Relaxed crystal structures

Ca3Ga3SbSi2O14 (P321), relaxed in r2SCANh:
{"group": "P321", "cell": {"a": 8.085, "c": 4.981}, "sites": [["Ca", "3e", 0.4261, 0, 0], ["Ga", "3f", 0.7466, 0, 0.5], ["Sb", "1a", 0, 0, 0], ["Si", "2d", "1/3", "2/3", 0.4513], ["O", "2d", "1/3", "2/3", 0.7712], ["O", "6g", 0.086, 0.2249, 0.7663], ["O", "6g", 0.1561, 0.6801, 0.3135]]}

La3Ga3Al2SnO14 (P321), relaxed in r2SCANh:
{"group": "P321", "cell": {"a": 8.231, "c": 5.117}, "sites": [["La", "3e", 0.4295, 0, 0], ["Ga", "3f", 0.7523, 0, 0.5], ["Al", "2d", "1/3", "2/3", 0.4635], ["Sn", "1a", 0, 0, 0], ["O", "2d", "1/3", "2/3", 0.802], ["O", "6g", 0.0859, 0.2283, 0.7605], ["O", "6g", 0.1529, 0.6879, 0.3127]]}

Sr3Ga3TaSi2O14 (P321), relaxed in r2SCANh:
{"group": "P321", "cell": {"a": 8.289, "c": 5.069}, "sites": [["Sr", "3e", 0.4281, 0, 0], ["Ga", "3f", 0.7457, 0, 0.5], ["Ta", "1a", 0, 0, 0], ["Si", "2d", "1/3", "2/3", 0.5358], ["O", "2d", "1/3", "2/3", 0.2217], ["O", "6g", 0.095, 0.2215, 0.2312], ["O", "6g", 0.1669, 0.6926, 0.6685]]}

Ba3Ga3NbSi2O14 (P321), relaxed in r2SCANh:
{"group": "P321", "cell": {"a": 8.521, "c": 5.187}, "sites": [["Ba", "3e", 0.4304, 0, 0], ["Ga", "3f", 0.7439, 0, 0.5], ["Nb", "1a", 0, 0, 0], ["Si", "2d", "1/3", "2/3", 0.4807], ["O", "2d", "1/3", "2/3", 0.7874], ["O", "6g", 0.1092, 0.8926, 0.7737], ["O", "6g", 0.1758, 0.701, 0.3558]]}

Ca3Ga3TaSi2O14 (P321), relaxed in r2SCANh:
{"group": "P321", "cell": {"a": 8.091, "c": 4.97}, "sites": [["Ca", "3e", 0.4235, 0, 0], ["Ga", "3f", 0.7448, 0, 0.5], ["Ta", "1a", 0, 0, 0], ["Si", "2d", "1/3", "2/3", 0.551], ["O", "2d", "1/3", "2/3", 0.2305], ["O", "6g", 0.0849, 0.2249, 0.2362], ["O", "6g", 0.1555, 0.679, 0.6893]]}

La3Ga5SiO14 (P3), relaxed in r2SCANh:
{"group": "P3", "cell": {"a": 8.168, "c": 5.073}, "sites": [["La", "3d", 0.4193, 0.0045, 0], ["Ga", "3d", 0.7639, -0.0026, 0.4966], ["Ga", "1a", 0, 0, -0.018], ["Si", "1b", "1/3", "2/3", 0.446], ["Ga", "1c", "2/3", "1/3", 0.5144], ["O", "1b", "1/3", "2/3", 0.763], ["O", "1c", "2/3", "1/3", 0.1584], ["O", "3d", 0.0552, 0.2128, 0.732], ["O", "3d", 0.2283, 0.1068, 0.2033], ["O", "3d", 0.1803, 0.7142, 0.3089], ["O", "3d", 0.6606, 0.1266, 0.6655]]}

Sr3Al3TaSi2O14 (P321), relaxed in r2SCANh:
{"group": "P321", "cell": {"a": 8.218, "c": 4.997}, "sites": [["Sr", "3e", 0.4265, 0, 0], ["Al", "3f", 0.742, 0, 0.5], ["Ta", "1a", 0, 0, 0], ["Si", "2d", "1/3", "2/3", 0.5287], ["O", "2d", "1/3", "2/3", 0.21], ["O", "6g", 0.1032, 0.2229, 0.2362], ["O", "6g", 0.1651, 0.6938, 0.6578]]}

La3Ga5SnO14 (P321), relaxed in r2SCANh:
{"group": "P321", "cell": {"a": 8.264, "c": 5.153}, "sites": [["La", "3e", 0.4276, 0, 0], ["Ga", "3f", 0.7557, 0, 0.5], ["Ga", "2d", "1/3", "2/3", 0.4692], ["Sn", "1a", 0, 0, 0], ["O", "2d", "1/3", "2/3", 0.8185], ["O", "6g", 0.0831, 0.2262, 0.7587], ["O", "6g", 0.1471, 0.6886, 0.3054]]}
